Relaxed structures from a DFT study of a regular Hf-O bond near the interface of HfO2/nitrided SiO2 on Si(001)

They can include metastable forms and reference structures, such as a clean host or a free molecule. Learned potentials proposed many of the starting structures, and made any amorphous part.

A reaction's end (H6Hf33N8O123Si124), relaxed in r2SCAN:
294
Lattice="10.8885 0 0 0 10.8885 0 0.129 1.8907 38.3862" pbc="T T T"
O 0.208 6.144 0
O 2.233 8.248 0.037
Si 6.515 1.28 0.271
Si 1.655 2.258 0.251
Si 9.933 5.016 0.347
Si 7.004 7.5 0.325
Si 9.143 9.796 0.335
Si 4.696 10.592 0.404
Si 3.833 4.47 0.505
Si 1.204 7.189 0.802
Si 2.8 0.6 1.512
Si 5.528 3.176 1.494
Si 0.035 3.298 1.629
Si 8.218 5.995 1.644
Si 5.458 8.723 1.638
Si 8.103 0.45 1.769
Si 10.754 8.777 1.765
Si 2.707 5.892 1.98
Si 6.827 4.585 2.923
Si 1.388 10.151 2.931
Si 4.099 1.928 2.981
Si 9.528 1.914 2.962
Si 4.111 7.395 3.069
Si 9.445 7.374 3.123
Si 6.771 9.989 3.14
Si 1.294 4.54 3.207
Si 0.031 0.586 4.34
Si 8.164 3.267 4.345
Si 5.495 5.985 4.35
Si 5.395 0.54 4.389
Si 2.747 3.219 4.449
Si 2.698 8.766 4.361
Si 10.831 5.997 4.454
Si 8.127 8.693 4.51
Si 6.785 1.914 5.71
Si 4.102 4.649 5.727
Si 1.35 7.386 5.735
Si 9.546 10.106 5.728
Si 1.355 1.888 5.794
Si 9.474 4.622 5.783
Si 6.782 7.321 5.824
Si 4.039 10.094 5.774
Si 8.152 0.566 7.068
Si 5.441 3.279 7.093
Si 10.87 3.277 7.124
Si 2.726 6.014 7.073
Si 5.402 8.721 7.128
Si 10.87 8.732 7.101
Si 2.693 0.538 7.167
Si 8.147 5.978 7.175
Si 4.065 1.944 8.479
Si 9.473 1.915 8.461
Si 6.757 4.634 8.497
Si 1.358 4.67 8.451
Si 4.053 7.353 8.481
Si 9.538 7.363 8.494
Si 1.312 10.065 8.494
Si 6.797 10.105 8.455
Si 5.438 0.588 9.828
Si 10.826 0.555 9.815
Si 2.704 3.329 9.833
Si 8.137 3.298 9.827
Si 2.656 8.675 9.822
Si 8.139 8.719 9.816
Si 0.039 6.019 9.867
Si 5.4 5.994 9.859
Si 1.279 1.973 11.122
Si 4.021 10.064 11.087
Si 6.754 2.009 11.212
Si 9.526 4.645 11.17
Si 6.791 7.351 11.19
Si 9.506 10.05 11.187
Si 4.017 4.696 11.268
Si 1.404 7.333 11.31
Si 2.639 11.453 12.364
Si 8.143 11.485 12.445
Si 8.209 6.008 12.547
Si 5.318 8.675 12.464
Si 10.869 3.323 12.572
Si 5.382 3.382 12.631
Si 10.884 8.7 12.588
Si 2.765 6.02 12.803
Si 6.655 10.171 13.626
Si 3.889 1.939 13.754
Si 1.375 10.121 13.822
Si 9.488 1.881 13.85
Si 6.79 4.779 13.999
Si 9.584 7.332 14.001
Si 1.302 4.644 14.098
Si 4.207 7.408 14.194
Si 7.731 8.502 14.732
Si 5.073 11.268 14.953
Si 8.297 3.426 15.126
Si 2.917 9.083 15.246
Si 0.156 11.594 15.162
Si 2.36 2.904 15.265
Si 6.347 6.748 15.342
O 9.43 4.493 15.534
Si 10.536 5.665 15.507
O 4.053 10.2 15.648
O 1.219 1.805 15.765
O 5.722 1.248 16.141
H 7.841 9.052 16.107
O 10.313 10.754 16.361
H 3.074 3.384 16.466
O 7.748 2.864 16.554
O 2.105 8.686 16.605
O 7.099 6.815 16.931
Si 6.899 1.627 17.142
O 10.667 5.867 17.141
O 7.861 11.237 17.297
Si 9.3 10.569 17.596
O 2.167 6.349 17.743
O 4.286 7.932 17.76
Si 2.654 7.879 17.927
Si 7.731 8.03 17.851
O 9.089 8.95 17.876
O 6.561 9.018 18.325
Si 0.816 5.718 18.397
O 6.15 2.12 18.472
O 4.08 3.835 18.703
O 1.368 4.194 18.764
O 9.89 11.377 18.853
Si 5.186 8.484 18.988
H 8.971 4.816 19.143
Si 5.554 3.411 19.21
O 8.009 7.138 19.35
N 6.64 4.621 19.465
N 2.24 8.374 19.455
Si 2.766 4.238 19.596
O 0.248 6.402 19.753
O 4.567 9.725 19.788
O 9.23 4.605 20.046
O 5.52 7.213 19.965
Si 6.701 6.134 20.149
H 8.213 7.797 20.088
O 2.313 11.04 20.097
Si 3.015 9.584 20.336
O 2.93 5.575 20.43
Si 9.555 11.839 20.359
O 8.271 1.874 20.576
O 2.847 2.956 20.703
O 10.839 1.953 20.832
O 5.482 2.817 20.835
O 9.788 10.48 21.204
Hf 7.648 3.714 21.287
Hf 1.91 7.208 21.265
Hf 9.878 6.078 21.521
Hf 1.76 1.123 21.644
Si 4.137 2.81 21.735
N 7.354 5.832 21.676
O 10.854 8.059 21.727
O 8.367 8.277 21.779
N 2.872 9.021 21.912
Si 9.706 9.14 22.11
Si 10.491 2.838 22.258
O 9.528 4.115 22.255
O 0.78 5.627 22.252
O 3.644 1.442 22.456
O 1.135 3.06 22.687
O 4.161 3.985 22.827
O 9.62 1.742 23
O 3.042 6.556 23.009
O 5.575 8.197 23.112
O 7.113 3.362 23.342
Hf 7.221 7.202 23.279
O 1.455 11.213 23.415
Hf 2.21 4.802 23.549
O 9.269 6.412 23.673
Hf 3.717 8.397 23.704
O 9.707 9.61 23.671
O 1.477 8.294 24.352
Hf 8.387 2.22 24.508
O 5.01 2.08 24.619
Hf 5.451 4.101 24.561
Hf 3.168 12.079 24.568
O 6.45 5.873 24.748
O 7.13 11.514 24.774
Hf 0.584 9.932 24.931
O 2.118 2.953 25.041
O 1.117 5.572 25.037
O 3.668 10.204 25.026
O 9.979 3.576 25.116
O 7.548 8.273 25.124
O 3.699 4.846 25.189
Hf 9.964 5.585 25.328
O 9.852 11.686 25.302
Hf 8.378 10.067 25.376
O 3.763 7.583 25.65
O 1.568 11.438 25.948
Hf 0.372 2.211 25.986
Hf 1.944 7.2 26.057
O 9.986 9.21 26.195
O 7.789 2.503 26.44
Hf 5.843 1.362 26.477
O 5.418 3.533 26.628
O 8.525 5.63 26.62
Hf 6.983 6.813 26.554
O 3.721 1.552 26.683
O 1.442 9.051 26.79
Hf 3.291 3.7 26.861
O 10.89 6.605 27.086
Hf 3.126 10.332 27.182
O 5.659 8.148 27.337
O 7.789 10.815 27.305
O 1.473 3.15 27.588
O 5.161 10.583 27.558
O 10.285 1.805 27.67
O 2.65 5.873 27.678
O 5.889 5.713 27.915
O 8.153 8.128 28.049
Hf 10.136 8.428 28.001
Hf 8.345 1.758 28.274
O 6.272 1.897 28.434
Hf 6.629 9.494 28.548
Hf 4.426 7.128 28.575
O 3.131 8.749 28.625
O 1.982 11.193 28.649
Hf 5.988 3.867 28.804
O 3.937 3.749 28.85
Hf 0.942 5.688 28.889
Hf 0.787 1.927 29.211
O 10.364 9.994 29.243
O 7.976 3.566 29.32
O 0.618 7.635 29.366
O 10.759 4.023 29.527
O 5.63 8.279 29.83
Hf 1.573 9.559 29.913
O 9.562 1.659 30.005
O 4.652 6.021 30.306
O 7.425 10.431 30.291
O 2.078 5.609 30.411
O 2.045 2.829 30.616
Hf 3.469 4.336 30.805
O 5.581 3.557 30.9
Hf 9.333 3.659 30.882
O 0.889 11.565 30.939
O 8.859 5.565 31.098
O 3.057 9.759 31.155
Hf 9.76 10.871 31.216
O 0.22 9.239 31.634
Hf 5.488 7.433 31.705
Si 6.737 10.62 31.857
N 5.591 11.918 32.059
Si 6.089 2.629 32.158
O 7.776 2.729 32.311
O 0.167 4.065 32.345
Hf 1.215 2.222 32.398
N 5.742 9.343 32.382
Si 8.498 6.363 32.462
O 9.143 7.87 32.502
N 10.166 1.649 32.631
O 6.92 6.45 32.594
O 0.572 6.64 32.583
Hf 4.032 10.438 32.637
Si 10.742 8.097 32.704
N 8.199 10.931 32.673
O 3.132 3.841 32.824
O 4.021 6.917 32.892
Si 8.626 12.434 33.298
Si 10.902 5.323 33.352
O 5.618 3.395 33.515
O 2.636 12.026 33.496
O 9.303 5.549 33.637
O 2.949 9.459 33.996
Si 4.187 3.853 34.083
O 0.342 8.61 34.155
Si 4 6.774 34.491
O 0.727 5.043 34.783
Si 1.841 8.595 34.769
O 8.292 1.86 34.878
O 1.068 2.515 34.851
O 4.304 5.238 34.875
Si 2.521 1.743 35.013
O 2.509 7.138 35.017
O 3.703 2.799 35.226
O 5.153 7.686 35.219
Si 0.448 3.779 35.748
O 9.747 3.701 35.956
O 1.616 9.235 36.227
Si 8.682 2.529 36.313
O 2.506 11.661 36.261
O 4.254 9.717 36.633
Si 5.138 8.356 36.684
Si 2.729 10.187 36.866
O 7.391 3.114 37.139
O 1.205 3.729 37.16
O 6.581 8.747 37.3
O 9.557 12.419 37.276
H 9.547 6.395 37.438
H 4.587 12.128 37.378
O 4.45 7.283 37.661
O 2.883 5.3 38.277
O 8.223 10.52 38.27
